Relaxed structures: Pnma Ca2Si(011) on Pm-3m LaAlO3(110)

1 cell of Ca2Si(011) on 4 of LaAlO3(110), with [100] along [001]; the film is strained by +4.7% and −0.5% in the plane and −1.3% along its normal. The learned potential PET-MAD placed the film on the substrate, for up to three pairs of terminations. DFT then relaxed up to 6 Å on each side of the interface, with the rest of the substrate held and the rest of the film rigid, and the same atoms of each slab alone.

The interface (28 Al, 48 Ca, 28 La, 84 O and 24 Si atoms), relaxed in r2SCAN+rVV10:
212
Lattice="7.5497 0 0 0 10.6769 0 0 0 57.6" pbc="T T F"
O 1.888 4.324 7.082
O 5.663 4.324 7.082
O 1.888 9.662 7.082
O 5.663 9.662 7.082
O 0.001 2.528 7.982
O 3.776 2.528 7.982
La 0.001 5.275 8.046
La 3.776 5.275 8.046
O 0.001 7.867 7.982
O 3.776 7.867 7.982
La 0.001 10.613 8.046
La 3.776 10.613 8.046
Al 1.889 2.824 8.155
Al 5.664 2.824 8.155
Al 1.889 8.163 8.155
Al 5.664 8.163 8.155
O 1.889 1.278 9.29
O 5.664 1.278 9.29
O 1.889 6.617 9.29
O 5.664 6.617 9.29
O 1.887 3.895 9.608
O 5.662 3.895 9.608
O 1.887 9.234 9.608
O 5.662 9.234 9.608
O 0 0.019 10.766
Al 1.888 0.003 10.765
O 3.775 0.019 10.766
Al 5.663 0.003 10.765
La 3.773 2.647 10.791
La 7.548 2.647 10.791
Al 1.888 5.342 10.765
Al 5.663 5.342 10.765
O 0 5.357 10.766
O 3.775 5.357 10.766
La 3.773 7.986 10.791
La 7.548 7.986 10.791
O 1.888 1.38 12.059
O 5.663 1.38 12.059
O 1.888 6.718 12.059
O 5.663 6.718 12.059
O 1.89 4.064 12.174
O 5.664 4.064 12.174
O 1.89 9.403 12.174
O 5.664 9.403 12.174
La 0 0 13.442
La 3.775 0 13.442
O 0 2.669 13.442
Al 1.887 2.669 13.442
O 3.775 2.669 13.442
Al 5.662 2.669 13.442
La 0 5.338 13.442
La 3.775 5.338 13.442
O 0 8.008 13.442
Al 1.887 8.008 13.442
O 3.775 8.008 13.442
Al 5.662 8.008 13.442
O 1.887 1.335 14.776
O 5.662 1.335 14.776
O 1.887 4.004 14.776
O 5.662 4.004 14.776
O 1.887 6.673 14.776
O 5.662 6.673 14.776
O 1.887 9.342 14.776
O 5.662 9.342 14.776
O 0 0 16.111
Al 1.887 0 16.111
O 3.775 0 16.111
Al 5.662 0 16.111
La 0 2.669 16.111
La 3.775 2.669 16.111
O 0 5.338 16.111
Al 1.887 5.338 16.111
O 3.775 5.338 16.111
Al 5.662 5.338 16.111
La 0 8.008 16.111
La 3.775 8.008 16.111
O 1.887 1.335 17.446
O 5.662 1.335 17.446
O 1.887 4.004 17.446
O 5.662 4.004 17.446
O 1.887 6.673 17.446
O 5.662 6.673 17.446
O 1.887 9.342 17.446
O 5.662 9.342 17.446
La 0 0 18.78
La 3.775 0 18.78
O 0 2.669 18.78
Al 1.887 2.669 18.78
O 3.775 2.669 18.78
Al 5.662 2.669 18.78
La 0 5.338 18.78
La 3.775 5.338 18.78
O 0 8.008 18.78
Al 1.887 8.008 18.78
O 3.775 8.008 18.78
Al 5.662 8.008 18.78
O 5.668 4.09 20.025
O 5.656 9.429 20.024
O 1.878 4.03 20.095
O 1.897 9.369 20.095
O 1.879 1.358 20.152
O 5.673 1.41 20.201
O 1.895 6.696 20.152
O 5.653 6.748 20.201
La 0.027 2.626 21.43
La 3.752 2.676 21.432
La 0.023 8.014 21.432
La 3.748 7.965 21.429
Al 1.885 0.01 21.489
O 3.785 0.065 21.459
Al 1.891 5.349 21.489
O 3.778 5.322 21.456
Al 5.659 5.314 21.453
O 7.539 5.401 21.459
Al 5.666 10.652 21.453
O 7.547 10.659 21.456
O 5.722 3.816 22.583
O 5.601 9.155 22.582
O 1.805 3.955 22.698
O 1.972 9.294 22.698
O 1.874 1.308 22.906
O 1.9 6.647 22.906
O 5.702 1.191 22.993
O 5.623 6.53 22.993
Al 5.679 2.716 24.033
Al 5.646 8.055 24.032
La 3.77 0.048 24.133
O 3.748 2.618 24.114
Al 1.881 2.835 24.088
La 0.005 5.386 24.134
O 0.027 7.958 24.113
Al 1.894 8.174 24.088
O 0.072 2.468 24.337
O 3.703 7.804 24.338
La 3.896 5.248 24.369
La 7.428 10.587 24.372
O 5.8 4.102 25.12
O 5.525 9.441 25.12
O 1.814 4.317 25.323
O 1.962 9.655 25.323
Ca 7.238 3.102 26.669
Ca 4.09 8.44 26.67
Ca 2.244 5.321 27.444
Ca 1.534 10.66 27.444
Si 5.899 0.53 27.527
Si 5.431 5.868 27.527
Ca 4.682 3.038 28.73
Ca 6.647 8.377 28.731
Si 1.75 2.771 28.83
Si 2.029 8.11 28.83
Ca 0.024 5.05 30.052
Ca 3.756 10.388 30.052
Ca 7.388 1.086 30.483
Ca 3.941 6.425 30.483
Ca 2.62 3.133 31.616
Ca 1.159 8.472 31.616
Si 5.661 3.36 31.775
Si 5.668 8.7 31.778
Si 1.895 0.481 32.879
Si 1.887 5.821 32.877
Ca 4.947 0.714 33.081
Ca 6.382 6.051 33.081
Ca 0.143 2.795 34.139
Ca 3.636 8.135 34.136
Ca 3.917 4.017 34.704
Ca 7.413 9.355 34.705
Ca 2.605 0.759 35.764
Ca 1.174 6.097 35.763
Si 5.661 0.988 35.962
Si 5.668 6.328 35.965
Si 1.887 3.449 37.064
Si 1.895 8.786 37.066
Ca 6.382 3.679 37.268
Ca 4.947 9.019 37.268
Ca 0.143 0.423 38.326
Ca 3.636 5.763 38.324
Ca 3.917 1.645 38.891
Ca 7.413 6.983 38.892
Ca 1.174 3.725 39.95
Ca 2.605 9.064 39.951
Si 5.661 9.293 40.149
Si 5.668 3.956 40.152
Si 1.887 1.077 41.251
Si 1.895 6.414 41.253
Ca 6.382 1.307 41.455
Ca 4.947 6.647 41.455
Ca 3.636 3.391 42.511
Ca 0.143 8.728 42.513
Ca 7.413 4.611 43.079
Ca 3.917 9.95 43.078
Ca 1.174 1.353 44.137
Ca 2.605 6.692 44.138
Si 5.668 1.584 44.339
Si 5.661 6.921 44.336
Si 1.895 4.042 45.44
Si 1.887 9.382 45.438
Ca 4.947 4.275 45.642
Ca 6.382 9.612 45.642
Ca 3.597 0.959 46.74
Ca 0.185 6.295 46.743
Ca 0.041 2.371 47.198
Ca 3.742 7.709 47.198
Ca 2.96 4.406 48.413
Ca 0.821 9.747 48.407
Si 5.892 4.427 48.517
Si 5.433 9.764 48.518
Si 2.058 1.665 49.555
Si 1.724 7.003 49.555
Ca 5.072 1.8 49.813
Ca 6.257 7.142 49.813
Ca 0.558 4.164 50.52
Ca 3.213 9.504 50.52

The strained slab of Pnma Ca2Si(011) alone (48 Ca and 24 Si atoms), relaxed in r2SCAN+rVV10:
72
Lattice="7.5497 0 0 0 10.6769 0 0 0 38.4" pbc="T T F"
Ca 6.966 3.198 7.318
Ca 4.361 8.537 7.318
Ca 1.327 0.228 7.981
Ca 2.45 5.566 7.982
Si 5.841 0.398 8.279
Si 5.487 5.737 8.28
Si 1.65 2.951 9.273
Si 2.128 8.29 9.274
Ca 4.592 2.995 9.413
Ca 6.735 8.334 9.414
Ca 7.519 5.032 10.604
Ca 3.81 10.37 10.605
Ca 7.376 1.08 11.062
Ca 3.953 6.418 11.062
Ca 2.574 3.136 12.18
Ca 1.204 8.476 12.181
Si 5.661 3.337 12.364
Si 5.668 8.676 12.367
Si 1.895 0.458 13.468
Si 1.887 5.798 13.466
Ca 4.947 0.691 13.67
Ca 6.382 6.028 13.67
Ca 0.143 2.771 14.728
Ca 3.636 8.112 14.725
Ca 3.917 3.994 15.293
Ca 7.413 9.332 15.294
Ca 2.605 0.736 16.353
Ca 1.174 6.074 16.352
Si 5.661 0.964 16.551
Si 5.668 6.304 16.554
Si 1.887 3.426 17.653
Si 1.895 8.763 17.655
Ca 6.382 3.656 17.857
Ca 4.947 8.995 17.857
Ca 0.143 0.399 18.915
Ca 3.636 5.74 18.912
Ca 3.917 1.622 19.48
Ca 7.413 6.96 19.481
Ca 1.174 3.702 20.539
Ca 2.605 9.041 20.54
Si 5.668 3.932 20.741
Si 5.661 9.269 20.738
Si 1.887 1.054 21.84
Si 1.895 6.391 21.842
Ca 6.382 1.284 22.044
Ca 4.947 6.623 22.044
Ca 3.636 3.368 23.099
Ca 0.143 8.704 23.102
Ca 7.413 4.587 23.668
Ca 3.917 9.926 23.667
Ca 1.174 1.33 24.726
Ca 2.605 6.669 24.727
Si 5.668 1.56 24.928
Si 5.661 6.897 24.925
Si 1.895 4.019 26.029
Si 1.887 9.359 26.027
Ca 4.947 4.251 26.231
Ca 6.382 9.589 26.231
Ca 3.597 0.935 27.329
Ca 0.185 6.272 27.332
Ca 0.041 2.348 27.787
Ca 3.743 7.686 27.787
Ca 2.96 4.382 29.002
Ca 0.821 9.724 28.996
Si 5.893 4.403 29.106
Si 5.433 9.741 29.107
Si 2.058 1.642 30.144
Si 1.724 6.979 30.144
Ca 5.072 1.776 30.402
Ca 6.257 7.118 30.401
Ca 0.558 4.141 31.109
Ca 3.213 9.481 31.108
